Relaxed structures from a DFT study of Se on Cu's site at the top of the slip by 1/2[1-10] on (110) in Cu (Fm-3m)

They can include metastable forms and reference structures, such as a clean host or a free molecule. Learned potentials proposed many of the starting structures, and made any amorphous part.

A guest at one site (Cu135Se), relaxed in r2SCAN with the slip held:
136
Lattice="5.0568 -7.1514 0 5.0568 7.1514 0 0 -1.7878 21.5596" pbc="T T T"
Cu 3.794 -5.361 0.706
Cu 6.319 -5.361 0.706
Cu 1.264 -1.79 0.704
Cu 3.792 -1.785 0.709
Cu 6.322 -1.785 0.709
Cu 8.85 -1.79 0.704
Cu 3.79 1.785 0.709
Cu 6.323 1.785 0.709
Cu 5.057 -7.151 1.961
Cu 2.529 -3.575 1.965
Cu 5.057 -3.572 1.966
Cu 7.584 -3.575 1.965
Cu 2.525 0 1.967
Cu 5.057 0 1.973
Cu 7.589 0 1.967
Cu 5.057 3.572 1.966
Cu 3.793 -5.361 3.222
Cu 6.32 -5.361 3.222
Cu 1.263 -1.79 3.22
Cu 3.791 -1.786 3.232
Cu 6.323 -1.786 3.232
Cu 8.85 -1.79 3.22
Cu 3.79 1.786 3.232
Cu 6.324 1.786 3.232
Cu 5.057 -7.152 4.466
Cu 2.529 -3.576 4.484
Cu 5.057 -3.573 4.483
Cu 7.585 -3.576 4.484
Cu 2.53 0 4.484
Cu 5.057 0.001 4.496
Cu 7.584 0 4.484
Cu 5.057 3.573 4.482
Cu 3.784 -5.358 5.738
Cu 6.33 -5.358 5.738
Cu 1.272 -1.795 5.737
Cu 8.841 -1.795 5.737
Cu 3.8 -1.794 5.759
Cu 6.314 -1.794 5.759
Cu 3.799 1.796 5.759
Cu 6.314 1.796 5.759
Cu 5.057 -7.155 6.909
Cu 2.528 -3.574 7.005
Cu 5.057 -3.596 7.006
Cu 7.586 -3.574 7.005
Cu 2.556 0 6.987
Cu 5.057 0.003 7.013
Cu 7.558 0 6.987
Cu 5.057 3.594 7.006
Cu 3.746 -5.344 8.275
Cu 6.368 -5.344 8.275
Cu 1.31 -1.809 8.274
Cu 3.812 -1.814 8.315
Cu 6.302 -1.814 8.315
Cu 8.803 -1.809 8.274
Cu 3.811 1.815 8.318
Cu 6.302 1.815 8.318
Se 5.057 -7.148 9.388
Cu 2.53 -3.576 9.501
Cu 5.057 -3.611 9.503
Cu 7.584 -3.576 9.501
Cu 2.625 -0.001 9.479
Cu 5.057 0 9.48
Cu 7.489 -0.001 9.479
Cu 5.057 3.609 9.504
Cu 5.057 -5.413 11.036
Cu 2.548 -1.785 11.005
Cu 5.057 -1.796 10.97
Cu 7.566 -1.785 11.005
Cu 2.549 1.785 11.004
Cu 5.057 1.793 10.974
Cu 7.565 1.785 11.004
Cu 5.057 5.416 11.034
Cu 3.801 -3.598 12.136
Cu 6.313 -3.598 12.136
Cu 3.802 -0.002 12.147
Cu 6.312 -0.002 12.147
Cu 3.801 3.598 12.136
Cu 6.313 3.598 12.136
Cu 1.3 0.002 12.256
Cu 8.814 0.002 12.256
Cu 5.057 -1.798 13.444
Cu 5.057 1.796 13.445
Cu 5.057 -5.362 13.487
Cu 2.537 -1.804 13.465
Cu 7.577 -1.804 13.465
Cu 2.537 1.803 13.463
Cu 7.577 1.803 13.463
Cu 5.057 5.366 13.485
Cu 3.794 -3.573 14.707
Cu 6.32 -3.573 14.707
Cu 1.269 0 14.739
Cu 3.794 0 14.696
Cu 6.32 0 14.696
Cu 8.844 0 14.739
Cu 3.794 3.573 14.705
Cu 6.319 3.573 14.705
Cu 5.057 -5.359 15.979
Cu 2.528 -1.789 15.973
Cu 5.057 -1.785 15.964
Cu 7.586 -1.789 15.973
Cu 2.529 1.79 15.972
Cu 5.057 1.784 15.965
Cu 7.585 1.79 15.972
Cu 5.057 5.359 15.98
Cu 3.792 -3.573 17.229
Cu 6.322 -3.573 17.229
Cu 1.262 0.001 17.24
Cu 3.791 -0.001 17.224
Cu 6.323 -0.001 17.224
Cu 8.851 0.001 17.24
Cu 3.792 3.573 17.228
Cu 6.321 3.573 17.228
Cu 5.057 -5.359 18.492
Cu 2.525 -1.788 18.488
Cu 5.057 -1.786 18.484
Cu 7.588 -1.788 18.488
Cu 2.527 1.788 18.489
Cu 5.057 1.784 18.485
Cu 7.586 1.788 18.489
Cu 5.057 5.361 18.491
Cu 3.791 -3.571 19.749
Cu 6.323 -3.571 19.749
Cu 3.79 -0.002 19.748
Cu 6.323 -0.002 19.748
Cu 3.794 3.573 19.748
Cu 6.319 3.573 19.748
Cu 1.263 0 19.751
Cu 8.851 0 19.751
Cu 5.057 -5.359 21.007
Cu 2.525 -1.787 21.008
Cu 5.057 -1.786 21.007
Cu 7.589 -1.787 21.008
Cu 2.527 1.787 21.007
Cu 5.057 1.782 21.007
Cu 7.586 1.787 21.007
Cu 5.057 5.363 21.009

A guest at one site (Cu135Se), relaxed in r2SCAN with the slip held:
136
Lattice="5.0568 -7.1514 0 5.0568 7.1514 0 0 -1.7878 21.5596" pbc="T T T"
Cu 3.795 -5.364 0.701
Cu 6.321 -5.363 0.704
Cu 1.264 -1.791 0.703
Cu 3.794 -1.788 0.703
Cu 6.321 -1.785 0.703
Cu 8.848 -1.788 0.703
Cu 3.79 1.788 0.701
Cu 6.321 1.787 0.707
Cu 5.058 -7.152 1.963
Cu 2.531 -3.577 1.966
Cu 5.058 -3.574 1.964
Cu 7.584 -3.574 1.964
Cu 2.527 -0.001 1.963
Cu 5.055 0.001 1.967
Cu 7.587 0.001 1.967
Cu 5.054 3.574 1.966
Cu 3.793 -5.363 3.221
Cu 6.321 -5.363 3.217
Cu 1.264 -1.789 3.222
Cu 3.793 -1.788 3.225
Cu 6.321 -1.787 3.223
Cu 8.849 -1.788 3.225
Cu 3.792 1.788 3.221
Cu 6.321 1.789 3.231
Cu 5.056 -7.153 4.48
Cu 2.524 -3.574 4.487
Cu 5.055 -3.575 4.482
Cu 7.587 -3.575 4.482
Cu 2.529 -0.002 4.48
Cu 5.061 -0.001 4.488
Cu 7.581 -0.001 4.488
Cu 5.061 3.578 4.487
Cu 3.777 -5.363 5.741
Cu 6.321 -5.366 5.708
Cu 3.792 -1.787 5.742
Cu 8.85 -1.787 5.742
Cu 3.808 1.788 5.741
Cu 1.264 -1.788 5.754
Cu 6.321 -1.79 5.755
Cu 6.321 1.79 5.761
Cu 5.024 -7.194 6.981
Cu 2.521 -3.563 7.01
Cu 5.024 -3.534 6.985
Cu 7.618 -3.534 6.985
Cu 2.561 -0.043 6.981
Cu 5.064 -0.012 7.008
Cu 7.578 -0.012 7.008
Cu 5.064 3.589 7.01
Cu 3.716 -5.364 8.314
Se 6.321 -5.359 8.316
Cu 1.264 -1.775 8.338
Cu 3.793 -1.789 8.328
Cu 6.321 -1.804 8.342
Cu 8.849 -1.789 8.328
Cu 3.869 1.788 8.314
Cu 6.321 1.788 8.324
Cu 5.01 -7.148 9.525
Cu 2.511 -3.566 9.487
Cu 5.007 -3.578 9.534
Cu 7.635 -3.578 9.534
Cu 2.575 0.003 9.525
Cu 5.074 -0.011 9.485
Cu 7.568 -0.011 9.485
Cu 5.074 3.586 9.487
Cu 2.522 -1.786 10.992
Cu 5.067 -1.785 10.992
Cu 7.575 -1.785 10.992
Cu 5.046 1.785 10.971
Cu 7.596 1.785 10.971
Cu 5.064 5.365 10.992
Cu 5.04 -5.365 11.076
Cu 2.546 1.786 11.076
Cu 3.79 -3.564 12.148
Cu 6.321 0.008 12.139
Cu 3.795 3.587 12.148
Cu 6.321 3.566 12.134
Cu 6.321 -3.569 12.155
Cu 1.264 -0.005 12.156
Cu 3.797 -0.012 12.154
Cu 8.844 -0.012 12.154
Cu 5.053 1.789 13.447
Cu 7.589 1.789 13.447
Cu 5.059 -5.363 13.489
Cu 2.527 -1.794 13.458
Cu 5.058 -1.783 13.459
Cu 7.584 -1.783 13.459
Cu 2.526 1.789 13.489
Cu 5.058 5.357 13.458
Cu 3.793 -3.574 14.7
Cu 6.321 -3.569 14.705
Cu 1.264 -0.009 14.705
Cu 3.791 -0.001 14.701
Cu 6.321 0.006 14.695
Cu 8.851 -0.001 14.701
Cu 3.792 3.578 14.7
Cu 6.321 3.571 14.695
Cu 5.06 -5.363 15.975
Cu 2.528 -1.791 15.967
Cu 5.056 -1.785 15.967
Cu 7.586 -1.785 15.967
Cu 2.525 1.788 15.975
Cu 5.054 1.788 15.963
Cu 7.588 1.788 15.963
Cu 5.058 5.36 15.967
Cu 3.794 -3.576 17.223
Cu 6.321 -3.571 17.225
Cu 1.264 -0.003 17.224
Cu 3.79 0 17.222
Cu 6.321 0.002 17.219
Cu 8.852 0 17.222
Cu 3.791 3.575 17.223
Cu 6.321 3.572 17.221
Cu 5.058 -5.363 18.486
Cu 2.527 -1.79 18.485
Cu 5.055 -1.784 18.484
Cu 7.587 -1.784 18.484
Cu 2.527 1.788 18.486
Cu 5.054 1.786 18.483
Cu 7.587 1.786 18.483
Cu 5.058 5.361 18.485
Cu 3.793 -3.576 19.743
Cu 6.321 -3.573 19.743
Cu 1.264 -0.001 19.746
Cu 3.789 0.001 19.743
Cu 6.321 0.002 19.743
Cu 8.853 0.001 19.743
Cu 3.792 3.575 19.743
Cu 6.321 3.571 19.743
Cu 5.059 -5.362 21.006
Cu 2.528 -1.789 21.005
Cu 5.056 -1.786 21.004
Cu 7.586 -1.786 21.004
Cu 2.526 1.789 21.006
Cu 5.055 1.786 21.005
Cu 7.587 1.786 21.005
Cu 5.058 5.362 21.005

A guest at one site (Cu135Se), relaxed in r2SCAN with the slip held:
136
Lattice="5.0568 -7.1514 0 5.0568 7.1514 0 0 -1.7878 21.5596" pbc="T T T"
Cu 3.793 -5.361 0.697
Cu 6.321 -5.361 0.697
Cu 1.264 -1.79 0.698
Cu 3.791 -1.787 0.702
Cu 6.323 -1.787 0.702
Cu 8.85 -1.79 0.698
Cu 3.79 1.786 0.702
Cu 6.324 1.786 0.702
Cu 5.057 -7.151 1.947
Cu 2.528 -3.576 1.961
Cu 5.057 -3.575 1.959
Cu 7.585 -3.576 1.961
Cu 2.527 0 1.957
Cu 5.057 0 1.966
Cu 7.586 0 1.957
Cu 5.057 3.574 1.958
Cu 3.79 -5.361 3.221
Cu 6.323 -5.361 3.221
Cu 1.265 -1.792 3.22
Cu 3.796 -1.79 3.226
Cu 6.318 -1.79 3.226
Cu 8.848 -1.792 3.22
Cu 3.796 1.791 3.226
Cu 6.317 1.791 3.226
Cu 5.057 -7.153 4.427
Cu 2.528 -3.575 4.483
Cu 5.057 -3.578 4.492
Cu 7.586 -3.575 4.483
Cu 2.542 0 4.475
Cu 5.057 0.002 4.491
Cu 7.572 0 4.475
Cu 5.057 3.576 4.491
Cu 3.765 -5.329 5.741
Cu 6.349 -5.329 5.741
Cu 1.292 -1.824 5.738
Cu 8.822 -1.824 5.738
Cu 3.796 -1.793 5.759
Cu 6.318 -1.793 5.759
Cu 3.796 1.794 5.761
Cu 6.317 1.794 5.761
Cu 2.528 -3.575 7.03
Cu 5.057 -3.568 7.023
Cu 7.586 -3.575 7.03
Cu 2.585 0 7.022
Cu 5.057 0 7.006
Cu 7.528 0 7.022
Cu 5.057 3.567 7.022
Se 5.057 -7.151 7.053
Cu 3.795 -1.794 8.325
Cu 6.319 -1.794 8.325
Cu 3.794 1.792 8.328
Cu 6.319 1.792 8.328
Cu 3.766 -5.333 8.408
Cu 6.347 -5.333 8.408
Cu 1.289 -1.816 8.406
Cu 8.824 -1.816 8.406
Cu 2.529 -3.576 9.518
Cu 7.585 -3.576 9.518
Cu 5.057 -3.55 9.497
Cu 2.571 -0.001 9.517
Cu 5.057 -0.003 9.469
Cu 7.543 -0.001 9.517
Cu 5.057 3.551 9.496
Cu 5.057 -7.148 9.59
Cu 5.057 -5.324 10.998
Cu 2.516 -1.787 10.996
Cu 5.057 -1.768 10.988
Cu 7.598 -1.787 10.996
Cu 2.512 1.786 10.994
Cu 5.057 1.766 10.986
Cu 7.602 1.786 10.994
Cu 5.057 5.328 10.995
Cu 3.791 -3.557 12.15
Cu 6.323 -3.557 12.15
Cu 1.254 0 12.133
Cu 8.859 0 12.133
Cu 3.791 3.558 12.146
Cu 6.322 3.558 12.146
Cu 3.785 0 12.153
Cu 6.328 0 12.153
Cu 5.057 -5.358 13.449
Cu 5.057 5.355 13.447
Cu 2.521 -1.786 13.453
Cu 5.057 -1.781 13.454
Cu 7.593 -1.786 13.453
Cu 2.522 1.786 13.451
Cu 5.057 1.782 13.454
Cu 7.592 1.786 13.451
Cu 3.791 -3.572 14.695
Cu 6.322 -3.572 14.695
Cu 1.26 0 14.689
Cu 3.789 0 14.699
Cu 6.325 0 14.699
Cu 8.854 0 14.689
Cu 3.793 3.572 14.695
Cu 6.321 3.572 14.695
Cu 5.057 -5.36 15.957
Cu 2.525 -1.787 15.958
Cu 5.057 -1.787 15.96
Cu 7.589 -1.787 15.958
Cu 2.527 1.787 15.959
Cu 5.057 1.785 15.963
Cu 7.587 1.787 15.959
Cu 5.057 5.362 15.957
Cu 3.791 -3.573 17.217
Cu 6.323 -3.573 17.217
Cu 1.262 0 17.213
Cu 3.79 -0.002 17.22
Cu 6.323 -0.002 17.22
Cu 8.851 0 17.213
Cu 3.793 3.574 17.217
Cu 6.32 3.574 17.217
Cu 5.057 -5.362 18.475
Cu 2.524 -1.787 18.477
Cu 5.057 -1.787 18.479
Cu 7.589 -1.787 18.477
Cu 2.527 1.787 18.477
Cu 5.057 1.785 18.479
Cu 7.586 1.787 18.477
Cu 5.057 5.364 18.478
Cu 3.792 -3.574 19.738
Cu 6.322 -3.574 19.738
Cu 1.262 0.002 19.737
Cu 3.79 -0.002 19.741
Cu 6.323 -0.002 19.741
Cu 8.851 0.002 19.737
Cu 3.794 3.575 19.739
Cu 6.32 3.575 19.739
Cu 5.057 -5.36 20.998
Cu 2.526 -1.788 20.996
Cu 5.057 -1.789 21.002
Cu 7.587 -1.788 20.996
Cu 2.528 1.788 20.998
Cu 5.057 1.784 20.999
Cu 7.586 1.788 20.998
Cu 5.057 5.365 20.999

A guest at one site (Cu135Se), relaxed in r2SCAN with the slip held:
136
Lattice="5.0568 -7.1514 0 5.0568 7.1514 0 0 -1.7878 21.5596" pbc="T T T"
Se 6.321 -5.363 0.71
Cu 1.264 -1.807 0.714
Cu 3.793 -1.788 0.715
Cu 6.321 -1.769 0.716
Cu 8.849 -1.788 0.715
Cu 3.852 1.788 0.715
Cu 6.321 1.788 0.715
Cu 8.79 1.788 0.715
Cu 5.028 -7.19 2.018
Cu 2.525 -3.575 1.991
Cu 5.028 -3.535 2.022
Cu 7.614 -3.535 2.022
Cu 2.557 -0.039 2.018
Cu 5.061 -0.002 1.99
Cu 7.581 -0.002 1.99
Cu 5.061 3.577 1.991
Cu 3.78 -5.364 3.278
Cu 6.321 -5.361 3.323
Cu 1.264 -1.789 3.262
Cu 3.793 -1.789 3.273
Cu 6.321 -1.785 3.263
Cu 8.849 -1.789 3.273
Cu 3.805 1.788 3.278
Cu 6.321 1.786 3.258
Cu 5.055 -7.154 4.53
Cu 2.525 -3.575 4.523
Cu 5.056 -3.572 4.532
Cu 7.586 -3.572 4.532
Cu 2.53 -0.003 4.53
Cu 5.06 -0.002 4.524
Cu 7.582 -0.002 4.524
Cu 5.06 3.577 4.523
Cu 3.793 -5.364 5.798
Cu 6.321 -5.364 5.806
Cu 1.264 -1.789 5.796
Cu 3.792 -1.788 5.795
Cu 6.321 -1.785 5.797
Cu 8.85 -1.788 5.795
Cu 3.792 1.788 5.798
Cu 6.321 1.787 5.789
Cu 5.057 -7.153 7.037
Cu 2.53 -3.577 7.034
Cu 5.058 -3.574 7.038
Cu 7.584 -3.574 7.038
Cu 2.528 -0.002 7.037
Cu 5.054 0.001 7.034
Cu 7.588 0.001 7.034
Cu 5.055 3.575 7.034
Cu 3.795 -5.363 8.346
Cu 6.321 -5.364 8.344
Cu 1.264 -1.79 8.344
Cu 3.792 -1.788 8.345
Cu 6.321 -1.786 8.345
Cu 8.85 -1.788 8.345
Cu 3.79 1.788 8.346
Cu 6.321 1.788 8.34
Cu 5.059 -7.152 9.494
Cu 2.529 -3.577 9.493
Cu 5.058 -3.575 9.494
Cu 7.584 -3.575 9.494
Cu 2.527 -0.001 9.494
Cu 5.055 0.002 9.493
Cu 7.587 0.002 9.493
Cu 5.056 3.574 9.493
Cu 5.056 -5.364 10.974
Cu 2.528 -1.789 10.976
Cu 5.055 -1.785 10.975
Cu 7.587 -1.785 10.975
Cu 2.529 1.787 10.974
Cu 5.056 1.787 10.977
Cu 7.586 1.787 10.977
Cu 5.057 5.363 10.976
Cu 3.793 -3.576 12.125
Cu 6.321 -3.574 12.121
Cu 1.264 0 12.126
Cu 3.79 0.001 12.125
Cu 6.321 0.001 12.126
Cu 8.852 0.001 12.125
Cu 3.792 3.575 12.125
Cu 6.321 3.573 12.126
Cu 5.059 -5.362 13.433
Cu 2.528 -1.789 13.433
Cu 5.056 -1.787 13.433
Cu 7.586 -1.787 13.433
Cu 2.526 1.789 13.433
Cu 5.055 1.786 13.434
Cu 7.587 1.786 13.434
Cu 5.058 5.362 13.433
Cu 3.793 -3.576 14.673
Cu 6.321 -3.573 14.673
Cu 1.264 0.001 14.673
Cu 3.79 0 14.672
Cu 6.321 0 14.677
Cu 8.852 0 14.672
Cu 3.792 3.576 14.673
Cu 6.321 3.572 14.674
Cu 5.057 -5.361 15.938
Cu 2.528 -1.79 15.938
Cu 5.055 -1.787 15.941
Cu 7.587 -1.787 15.941
Cu 2.528 1.79 15.938
Cu 5.054 1.786 15.941
Cu 7.588 1.786 15.941
Cu 5.058 5.362 15.938
Cu 3.793 -3.576 17.196
Cu 6.321 -3.573 17.194
Cu 1.264 0 17.184
Cu 3.792 0 17.193
Cu 6.321 0.001 17.202
Cu 8.85 0 17.193
Cu 3.792 3.576 17.196
Cu 6.321 3.572 17.193
Cu 5.055 -5.36 18.456
Cu 2.529 -1.792 18.454
Cu 5.06 -1.788 18.463
Cu 7.582 -1.788 18.463
Cu 2.53 1.791 18.456
Cu 5.059 1.789 18.463
Cu 7.582 1.789 18.463
Cu 5.056 5.359 18.454
Cu 3.792 -3.575 19.718
Cu 6.321 -3.573 19.728
Cu 1.264 -0.003 19.666
Cu 3.805 0 19.712
Cu 6.321 0.002 19.732
Cu 8.837 0 19.712
Cu 3.793 3.577 19.718
Cu 6.321 3.571 19.728
Cu 5.028 -5.324 20.972
Cu 2.557 -1.829 20.969
Cu 5.061 -1.789 20.998
Cu 7.581 -1.789 20.998
Cu 2.557 1.828 20.972
Cu 5.061 1.79 20.999
Cu 7.581 1.79 20.999
Cu 5.028 5.322 20.969

A guest at one site (Cu135Se), relaxed in r2SCAN with the slip held:
136
Lattice="5.0568 -7.1514 0 5.0568 7.1514 0 0 -1.7878 21.5596" pbc="T T T"
Cu 1.26 -1.788 0.726
Cu 8.853 -1.788 0.726
Cu 3.797 1.787 0.725
Cu 6.317 1.787 0.725
Cu 3.764 -1.747 0.756
Cu 6.35 -1.747 0.756
Cu 1.293 1.748 0.752
Cu 8.821 1.748 0.752
Cu 5.057 -7.154 1.996
Cu 2.516 -3.576 2.012
Cu 7.598 -3.576 2.012
Cu 2.529 -0.001 2.005
Cu 5.057 0.005 1.996
Cu 7.585 -0.001 2.005
Cu 5.057 3.574 1.993
Cu 5.057 -3.574 2.055
Cu 3.791 -5.367 3.268
Cu 6.323 -5.367 3.268
Cu 1.261 -1.787 3.262
Cu 3.792 -1.784 3.27
Cu 6.322 -1.784 3.27
Cu 8.853 -1.787 3.262
Cu 3.796 1.786 3.262
Cu 6.318 1.786 3.262
Cu 5.057 -7.153 4.526
Cu 2.529 -3.576 4.527
Cu 5.057 -3.576 4.533
Cu 7.585 -3.576 4.527
Cu 2.528 0 4.523
Cu 5.057 0.002 4.526
Cu 7.585 0 4.523
Cu 5.057 3.575 4.52
Cu 3.793 -5.365 5.79
Cu 6.321 -5.365 5.79
Cu 1.266 -1.789 5.788
Cu 3.794 -1.787 5.791
Cu 6.32 -1.787 5.791
Cu 8.848 -1.789 5.788
Cu 3.79 1.789 5.787
Cu 6.323 1.789 5.787
Cu 5.057 -7.153 7.031
Cu 2.53 -3.576 7.033
Cu 5.057 -3.577 7.031
Cu 7.583 -3.576 7.033
Cu 2.528 0 7.032
Cu 5.057 0.002 7.031
Cu 7.586 0 7.032
Cu 5.057 3.576 7.03
Cu 3.793 -5.364 8.337
Cu 6.32 -5.364 8.337
Cu 1.265 -1.788 8.338
Cu 3.793 -1.788 8.337
Cu 6.321 -1.788 8.337
Cu 8.849 -1.788 8.338
Cu 3.791 1.789 8.337
Cu 6.322 1.789 8.337
Cu 5.057 -7.152 9.49
Cu 2.531 -3.576 9.489
Cu 5.057 -3.576 9.488
Cu 7.583 -3.576 9.489
Cu 2.528 0 9.49
Cu 5.057 0.001 9.488
Cu 7.586 0 9.49
Cu 5.057 3.576 9.49
Cu 5.057 -5.363 10.972
Cu 2.529 -1.788 10.971
Cu 5.057 -1.788 10.97
Cu 7.585 -1.788 10.971
Cu 2.526 1.788 10.971
Cu 5.057 1.788 10.97
Cu 7.588 1.788 10.971
Cu 5.057 5.363 10.972
Cu 3.793 -3.575 12.123
Cu 6.32 -3.575 12.123
Cu 1.264 0 12.123
Cu 3.792 0.001 12.123
Cu 6.321 0.001 12.123
Cu 8.85 0 12.123
Cu 3.791 3.575 12.123
Cu 6.322 3.575 12.123
Cu 5.057 -5.363 13.429
Cu 2.529 -1.788 13.428
Cu 5.057 -1.786 13.429
Cu 7.585 -1.788 13.428
Cu 2.526 1.788 13.427
Cu 5.057 1.787 13.43
Cu 7.587 1.788 13.427
Cu 5.057 5.361 13.429
Cu 3.793 -3.574 14.67
Cu 6.321 -3.574 14.67
Cu 1.263 -0.001 14.67
Cu 3.791 0.001 14.672
Cu 6.323 0.001 14.672
Cu 8.85 -0.001 14.67
Cu 3.79 3.574 14.673
Cu 6.323 3.574 14.673
Cu 5.057 -5.363 15.927
Cu 2.528 -1.788 15.937
Cu 5.057 -1.786 15.934
Cu 7.585 -1.788 15.937
Cu 2.528 1.788 15.933
Cu 5.057 1.788 15.94
Cu 7.585 1.788 15.933
Cu 5.057 5.361 15.934
Cu 3.791 -3.573 17.192
Cu 6.323 -3.573 17.192
Cu 1.265 -0.004 17.19
Cu 3.796 -0.001 17.198
Cu 6.318 -0.001 17.198
Cu 8.849 -0.004 17.19
Cu 3.796 3.577 17.198
Cu 6.318 3.577 17.198
Cu 5.057 -5.365 18.405
Cu 2.541 1.788 18.448
Cu 7.573 1.788 18.448
Cu 2.528 -1.787 18.455
Cu 5.057 -1.785 18.464
Cu 7.586 -1.787 18.455
Cu 5.057 1.789 18.467
Cu 5.057 5.359 18.464
Cu 3.764 -3.536 19.708
Cu 6.35 -3.536 19.708
Cu 1.293 -0.041 19.704
Cu 3.796 0 19.734
Cu 6.317 0 19.734
Cu 8.821 -0.041 19.704
Cu 3.797 3.577 19.735
Cu 6.317 3.577 19.735
Se 5.057 -5.364 21.01
Cu 2.528 -1.788 21.01
Cu 5.057 -1.768 21.011
Cu 7.585 -1.788 21.01
Cu 2.587 1.788 21.01
Cu 5.057 1.788 21.01
Cu 7.527 1.788 21.01
Cu 5.057 5.344 21.009
